Relaxed surfaces of INb6C3P2S (R3m)

Miller indices refer to the conventional cell with roughly a = 3.3 Å, c = 61.6 Å. A slab's termination, or an adsorbate's site, needn't be the most stable one. Unless it was free, the lattice is the bulk crystal's, which may come from another functional.

A (0001) slab (3 C, 1 I, 6 Nb, 2 P and 1 S atoms), relaxed in r2SCAN+D3(BJ) with the first 6 atoms held:
13
Lattice="3.2947 0 0 -1.6474 2.8533 0 0 0 32.464" pbc="T T F"
Nb 1.647 0.951 11.92
P 0 1.902 13.598
Nb 1.647 0.951 15.337
C 0 0 16.482
Nb 0 1.902 17.616
P 1.647 0.951 19.367
I 0 0 7.371
Nb 0 1.902 9.586
C 0 0 10.678
Nb 0 1.902 21.073
C 0 0 22.221
Nb 1.647 0.951 23.457
S 0 0 25.076
